Relaxed structures: Pmmn TaNi3(001) on P-6m2 WC(11-20)

2 cells of TaNi3(001) on 3 of WC(11-20), with [010] along [1-100]; the film is strained by +1.2% and −0.2% in the plane and −0.2% along its normal. The learned potential PET-MAD placed the film on the substrate, for up to three pairs of terminations. DFT then relaxed up to 6 Å on each side of the interface, with the rest of the substrate held and the rest of the film rigid, and the same atoms of each slab alone.

The interface (24 C, 36 Ni, 12 Ta and 24 W atoms), relaxed in r2SCAN+rVV10:
96
Lattice="0 5.0315 0 -8.4986 0 0 0 0 38.4" pbc="T T F"
C -7.081 0.961 7.486
C -4.248 0.961 7.486
C -1.415 0.961 7.486
W -5.666 2.423 7.454
W -2.833 2.423 7.454
W 0 2.423 7.454
W -5.665 0.006 8.75
W -2.832 0.006 8.75
W 0.001 0.006 8.75
C -7.083 3.365 8.782
C -4.25 3.365 8.782
C -1.417 3.365 8.782
C -7.084 0.836 10.251
C -4.251 0.836 10.251
C -1.418 0.836 10.251
W -5.666 2.526 10.251
W -2.833 2.526 10.251
W 0 2.526 10.251
W -8.498 0 11.696
W -5.665 0 11.696
W -2.832 0 11.696
C -7.084 3.351 11.7
C -4.252 3.351 11.7
C -1.419 3.351 11.7
C -7.082 0.843 13.136
C -4.245 0.84 13.143
C -1.42 0.84 13.143
W -5.664 2.514 13.158
W -2.833 2.513 13.165
W -0.002 2.514 13.158
C -7.082 3.349 14.603
C -4.242 3.341 14.625
C -1.424 3.341 14.625
W -5.659 5.029 14.572
W -2.833 5.027 14.596
W -0.006 5.029 14.572
C -4.226 0.832 16.044
C -1.439 0.832 16.044
C -7.082 0.878 15.984
W -5.659 2.519 16.094
W -2.833 2.517 16.123
W -0.006 2.519 16.094
C -7.082 3.432 17.4
W -8.45 5.014 17.358
W -5.714 5.014 17.358
C -4.253 3.411 17.538
C -1.413 3.411 17.538
W -2.833 5.011 17.514
Ni -4.897 1.906 18.877
Ni -0.768 1.905 18.877
Ni -4.798 4.438 19.385
Ni -0.867 4.438 19.386
Ni -7.082 0.653 19.613
Ta -7.082 3.138 19.595
Ta -2.833 3.051 19.782
Ni -2.833 0.661 19.933
Ta -4.989 0.781 21.346
Ta -0.675 0.781 21.346
Ni -4.969 3.223 21.419
Ni -0.696 3.223 21.419
Ni -7.082 4.462 22.034
Ni -7.082 1.991 22.059
Ni -2.832 1.971 22.101
Ni -2.832 4.445 22.082
Ni -4.961 4.493 23.527
Ni -0.703 4.493 23.527
Ni -4.963 2.001 23.551
Ni -0.701 2.001 23.551
Ni -7.081 0.724 24.235
Ni -2.832 0.724 24.235
Ta -7.081 3.239 24.365
Ta -2.832 3.239 24.365
Ta -4.957 0.724 25.716
Ta -0.707 0.724 25.716
Ni -4.957 3.24 25.847
Ni -0.707 3.24 25.847
Ni -7.08 1.984 26.558
Ni -2.831 1.984 26.558
Ni -7.081 4.495 26.559
Ni -2.832 4.495 26.559
Ni -4.956 1.972 27.99
Ni -0.706 1.972 27.99
Ni -4.956 4.505 27.991
Ni -0.706 4.505 27.991
Ni -7.08 0.724 28.673
Ni -2.83 0.724 28.673
Ta -7.081 3.241 28.843
Ta -2.832 3.241 28.843
Ta -4.955 0.724 30.171
Ta -0.706 0.724 30.171
Ni -4.956 3.238 30.319
Ni -0.707 3.238 30.319
Ni -7.082 1.998 30.963
Ni -2.833 1.998 30.963
Ni -7.08 4.479 30.963
Ni -2.831 4.479 30.963

The strained slab of Pmmn TaNi3(001) alone (36 Ni and 12 Ta atoms), relaxed in r2SCAN+rVV10:
48
Lattice="0 5.0315 0 -8.4986 0 0 0 0 25.6" pbc="T T F"
Ni -4.956 1.941 6.86
Ni -0.707 1.941 6.86
Ni -4.956 4.474 6.86
Ni -0.707 4.474 6.86
Ni -7.081 0.692 7.463
Ni -2.832 0.692 7.462
Ta -7.081 3.208 7.694
Ta -2.831 3.207 7.694
Ta -4.956 0.692 8.979
Ta -0.707 0.692 8.979
Ni -4.956 3.208 9.156
Ni -0.707 3.208 9.156
Ni -7.081 1.95 9.846
Ni -2.832 1.95 9.846
Ni -7.081 4.466 9.845
Ni -2.832 4.466 9.845
Ni -4.956 1.95 11.269
Ni -0.707 1.95 11.269
Ni -4.957 4.466 11.269
Ni -0.707 4.466 11.269
Ni -7.081 0.692 11.994
Ni -2.832 0.692 11.994
Ta -7.081 3.208 12.124
Ta -2.832 3.208 12.124
Ta -4.957 0.692 13.475
Ta -0.707 0.692 13.475
Ni -4.957 3.208 13.606
Ni -0.707 3.208 13.606
Ni -7.08 1.952 14.317
Ni -2.831 1.952 14.317
Ni -7.081 4.464 14.318
Ni -2.832 4.464 14.318
Ni -4.956 1.941 15.749
Ni -0.706 1.941 15.749
Ni -4.956 4.473 15.75
Ni -0.706 4.473 15.75
Ni -7.08 0.693 16.432
Ni -2.83 0.693 16.432
Ta -7.081 3.209 16.602
Ta -2.832 3.209 16.602
Ta -4.955 0.692 17.93
Ta -0.706 0.692 17.93
Ni -4.956 3.206 18.078
Ni -0.707 3.206 18.078
Ni -7.082 1.967 18.722
Ni -2.833 1.967 18.722
Ni -7.08 4.448 18.722
Ni -2.831 4.448 18.722
